Relaxed structures from a DFT study of interstitial H at the Σ5 (310)[001] symmetric tilt grain boundary in fluorite CoSi2

They can include metastable forms and reference structures, such as a clean host or a free molecule. Learned potentials proposed many of the starting structures, and made any amorphous part.

A slab (Co58HSi116, net moment 2.1 μB), relaxed in r2SCAN with the first 30 atoms held:
175
Lattice="10.6311 0 0 0 8.4046 0 0 0 37.41" pbc="T T F"
Co 8.067 4.074 16.045
Si 1.344 8.139 16.164
Si 9.346 8.125 16.172
Si 1.404 2.187 16.713
Si 9.239 2.201 16.705
Co 5.44 6.574 16.734
Si 6.723 2.365 16.77
Si 3.931 2.54 16.78
Co 0.066 6.302 16.896
Co 10.599 3.744 17.556
Si 6.369 4.648 17.812
Co 4.032 4.795 17.834
Si 8.862 5.316 17.937
Co 2.718 0.79 18.036
Si 1.79 5.16 17.973
Si 3.649 7.077 18.015
Si 7.239 7.159 17.986
Co 8.003 0.861 18.071
Si 0.05 6.97 18.975
Si 9.291 2.719 19.149
Si 6.713 2.516 19.182
Si 1.285 2.681 19.154
Si 3.923 2.696 19.159
Co 5.461 6.512 19.225
Co 7.825 4.416 19.842
Si 6.624 0.042 19.986
Si 4.031 0.055 19.976
Si 9.226 0.244 19.969
Si 1.411 0.268 19.961
Co 2.617 4.339 19.97
Si 10.623 1.451 6.503
Co 5.286 1.532 6.809
Si 9.37 5.75 6.824
Si 1.227 5.724 6.862
Si 3.936 5.68 6.882
Co 2.613 4.083 7.545
Co 7.977 4.1 7.561
Si 1.392 8.197 7.587
Si 9.22 8.179 7.566
Si 3.964 8.305 7.596
Si 6.634 8.348 7.654
Co 5.323 6.604 8.298
Si 1.3 2.383 8.418
Si 3.967 2.435 8.399
Si 6.642 2.421 8.401
Si 9.284 2.43 8.398
Co -0.001 6.637 8.54
Si 3.978 4.898 9.248
Si 6.645 4.932 9.205
Si 9.268 4.924 9.246
Co 2.662 0.712 9.265
Co 7.988 0.727 9.275
Si 1.341 4.91 9.271
Co 5.308 3.253 10.104
Co 10.616 3.251 10.077
Si 4.024 7.426 10.056
Si 6.633 7.428 10.064
Si 1.348 7.46 10.143
Si 9.289 7.467 10.153
Si 1.318 1.562 10.93
Si 3.993 1.557 10.922
Si 6.641 1.575 10.928
Si 9.313 1.562 10.945
Co 2.695 5.77 10.935
Co 7.941 5.765 10.936
Si 1.345 4.071 11.759
Si 3.99 4.078 11.795
Si 6.628 4.087 11.775
Si 9.277 4.071 11.752
Co 0.015 8.284 11.82
Co 5.321 8.269 11.762
Co 2.665 2.381 12.606
Co 7.961 2.402 12.62
Si 1.354 6.593 12.634
Si 9.294 6.599 12.62
Si 3.992 6.599 12.668
Si 6.652 6.604 12.656
Si 9.287 0.722 13.434
Co 10.615 4.896 13.412
Si 1.37 0.692 13.461
Si 4.013 0.725 13.472
Si 6.625 0.729 13.463
Co 5.31 4.905 13.506
Si 1.278 3.176 14.248
Si 9.322 3.198 14.279
Si 3.928 3.255 14.291
Si 6.682 3.259 14.304
Co 8.011 7.484 14.347
Co 2.678 7.458 14.372
Si 6.72 5.722 15.085
Si 9.32 5.747 15.105
Si 1.323 5.762 15.054
Co 10.624 1.396 15.156
Co 5.31 1.634 15.222
Si 3.96 5.67 15.24
Si 6.65 8.329 15.946
Co 2.46 4.046 15.96
Si 4.025 8.332 15.982
Co 5.305 1.787 20.724
Co 10.595 1.865 20.808
Si 1.343 6.003 20.832
Si 9.252 6.01 20.797
Si 3.961 5.981 20.881
Si 6.671 6.017 21.014
Si 9.228 3.545 21.624
Co 2.645 7.727 21.644
Si 1.321 3.53 21.663
Si 3.978 3.488 21.665
Si 6.601 3.497 21.66
Co 7.99 7.737 21.68
Si 1.309 1.004 22.491
Si 3.986 0.997 22.501
Si 6.614 0.993 22.51
Si 9.289 1.024 22.506
Co 10.587 5.201 22.468
Co 5.289 5.162 22.569
Co 2.65 2.675 23.327
Co 7.938 2.689 23.324
Si 1.316 6.869 23.338
Si 3.959 6.873 23.355
Si 6.623 6.886 23.376
Si 9.281 6.877 23.366
Co 5.294 0.154 24.199
Co 10.614 0.161 24.158
Si 3.959 4.332 24.222
Si 6.621 4.338 24.234
Si 1.301 4.361 24.171
Si 9.283 4.356 24.181
Si 1.309 1.843 24.99
Si 9.271 1.844 25.015
Si 3.98 1.854 25.026
Si 6.617 1.851 25.041
Co 7.933 6.033 25.046
Co 2.644 6.022 25.055
Si 1.359 7.765 25.804
Si 9.236 7.759 25.817
Co 5.294 3.539 25.94
Co 10.626 3.509 25.884
Si 3.969 7.722 25.884
Si 6.586 7.701 25.912
Co 2.642 1.032 26.69
Co 7.926 0.999 26.719
Si 1.31 5.202 26.732
Si 9.294 5.201 26.672
Si 3.906 5.181 26.769
Si 6.662 5.191 26.758
Co 10.626 6.971 27.396
Si 9.307 2.642 27.533
Si 1.289 2.662 27.57
Si 3.959 2.687 27.566
Si 6.644 2.719 27.633
Co 5.236 6.84 27.655
Si 1.258 0.208 28.343
Si 6.636 0.104 28.395
Si 3.924 0.2 28.387
Si 9.231 0.164 28.434
Co 8.107 4.365 28.435
Co 2.546 4.351 28.568
Si 9.388 6.142 29.014
Si 6.522 5.873 29.223
Si 1.212 6.131 29.175
Si 3.782 6.172 29.24
Co 5.306 1.78 29.291
Co 10.572 1.845 29.302
Si 4.228 3.625 29.929
Co 2.504 7.822 30.047
Si 1.754 2.897 30.149
Si 8.741 2.89 30.101
Co 10.528 4.347 30.126
Co 7.895 7.487 30.09
Co 6.563 3.664 30.274
Si 6.987 1.131 30.636
Si 3.608 1.248 30.685
Si 8.179 5.201 30.927
H 6.736 4.294 31.675

A slab (Co58HSi116, net moment 3.1 μB), relaxed in r2SCAN with the first 30 atoms held:
175
Lattice="10.6311 0 0 0 8.4046 0 0 0 37.41" pbc="T T F"
Co 8.067 4.074 16.045
Si 1.344 8.139 16.164
Si 9.346 8.125 16.172
Si 1.404 2.187 16.713
Si 9.239 2.201 16.705
Co 5.44 6.574 16.734
Si 6.723 2.365 16.77
Si 3.931 2.54 16.78
Co 0.066 6.302 16.896
Co 10.599 3.744 17.556
Si 6.369 4.648 17.812
Co 4.032 4.795 17.834
Si 8.862 5.316 17.937
Co 2.718 0.79 18.036
Si 1.79 5.16 17.973
Si 3.649 7.077 18.015
Si 7.239 7.159 17.986
Co 8.003 0.861 18.071
Si 0.05 6.97 18.975
Si 9.291 2.719 19.149
Si 6.713 2.516 19.182
Si 1.285 2.681 19.154
Si 3.923 2.696 19.159
Co 5.461 6.512 19.225
Co 7.825 4.416 19.842
Si 6.624 0.042 19.986
Si 4.031 0.055 19.976
Si 9.226 0.244 19.969
Si 1.411 0.268 19.961
Co 2.617 4.339 19.97
Si 10.623 1.451 6.503
Co 5.286 1.533 6.809
Si 9.371 5.75 6.824
Si 1.227 5.724 6.862
Si 3.936 5.68 6.882
Co 2.613 4.083 7.545
Co 7.977 4.1 7.561
Si 1.392 8.197 7.587
Si 9.22 8.179 7.566
Si 3.965 8.306 7.597
Si 6.633 8.349 7.654
Co 5.323 6.604 8.299
Si 1.3 2.383 8.418
Si 3.968 2.435 8.399
Si 6.642 2.421 8.401
Si 9.283 2.43 8.398
Co -0.001 6.637 8.54
Si 3.978 4.898 9.248
Si 6.645 4.932 9.205
Si 9.268 4.924 9.246
Co 2.662 0.712 9.265
Co 7.988 0.727 9.275
Si 1.341 4.91 9.27
Co 5.308 3.253 10.104
Co 10.616 3.251 10.077
Si 4.024 7.426 10.056
Si 6.633 7.428 10.064
Si 1.349 7.46 10.143
Si 9.289 7.467 10.153
Si 1.318 1.562 10.93
Si 3.993 1.557 10.922
Si 6.641 1.575 10.928
Si 9.313 1.562 10.945
Co 2.695 5.77 10.935
Co 7.941 5.765 10.936
Si 1.345 4.071 11.759
Si 3.99 4.078 11.795
Si 6.628 4.087 11.775
Si 9.277 4.071 11.752
Co 0.015 8.284 11.82
Co 5.321 8.269 11.762
Co 2.665 2.381 12.606
Co 7.961 2.402 12.62
Si 1.354 6.593 12.634
Si 9.294 6.599 12.62
Si 3.992 6.599 12.668
Si 6.652 6.604 12.656
Si 9.287 0.722 13.434
Co 10.615 4.896 13.412
Si 1.37 0.693 13.461
Si 4.013 0.725 13.472
Si 6.625 0.729 13.463
Co 5.31 4.905 13.506
Si 1.278 3.176 14.248
Si 9.322 3.198 14.279
Si 3.928 3.255 14.291
Si 6.682 3.259 14.304
Co 8.011 7.484 14.347
Co 2.678 7.458 14.372
Si 6.72 5.722 15.085
Si 9.32 5.747 15.105
Si 1.323 5.762 15.054
Co 10.624 1.396 15.156
Co 5.31 1.634 15.222
Si 3.96 5.67 15.24
Si 6.65 8.329 15.946
Co 2.46 4.046 15.96
Si 4.025 8.332 15.982
Co 5.304 1.787 20.725
Co 10.595 1.865 20.808
Si 1.342 6.003 20.832
Si 9.252 6.01 20.797
Si 3.961 5.982 20.881
Si 6.673 6.018 21.014
Si 9.228 3.545 21.625
Co 2.646 7.728 21.643
Si 1.319 3.532 21.661
Si 3.98 3.49 21.663
Si 6.601 3.497 21.658
Co 7.991 7.736 21.682
Si 1.308 1.004 22.492
Si 3.984 0.998 22.502
Si 6.616 0.993 22.508
Si 9.291 1.022 22.51
Co 10.587 5.204 22.47
Co 5.292 5.163 22.567
Co 2.649 2.68 23.323
Co 7.935 2.689 23.325
Si 1.317 6.87 23.339
Si 3.962 6.875 23.354
Si 6.626 6.884 23.382
Si 9.28 6.876 23.37
Co 5.297 0.156 24.197
Co 10.616 0.156 24.163
Si 3.958 4.337 24.218
Si 6.62 4.342 24.236
Si 1.301 4.364 24.172
Si 9.281 4.356 24.179
Si 1.307 1.845 24.983
Si 9.27 1.838 25.012
Si 3.986 1.861 25.016
Si 6.614 1.853 25.041
Co 2.645 6.027 25.051
Co 7.937 6.028 25.053
Si 9.25 7.747 25.825
Si 1.35 7.76 25.82
Co 5.288 3.549 25.939
Co 10.619 3.505 25.875
Si 3.973 7.726 25.885
Si 6.588 7.697 25.913
Co 2.648 1.048 26.672
Co 7.929 0.989 26.708
Si 1.301 5.204 26.711
Si 9.291 5.196 26.685
Si 3.897 5.185 26.775
Si 6.667 5.19 26.773
Co 10.627 6.963 27.441
Si 9.304 2.631 27.537
Si 1.285 2.67 27.563
Si 3.946 2.705 27.572
Si 6.647 2.704 27.601
Co 5.249 6.836 27.659
Si 1.267 0.222 28.296
Si 6.637 0.116 28.4
Si 3.933 0.211 28.377
Si 9.232 0.163 28.425
Co 8.103 4.34 28.453
Co 2.5 4.373 28.59
Si 9.372 6.126 29.027
Si 1.196 6.13 29.22
Si 3.764 6.19 29.204
Co 5.312 1.804 29.275
Co 10.583 1.828 29.292
Si 6.54 5.892 29.255
Si 4.173 3.608 29.948
Co 10.562 4.283 30.04
Co 2.453 7.835 30.014
Si 8.742 2.871 30.145
Co 7.918 7.523 30.084
Si 1.773 2.857 30.162
Co 6.534 3.666 30.24
Si 6.976 1.135 30.652
Si 3.658 1.153 30.684
H 1.371 6.898 30.735
Si 8.286 5.199 30.919
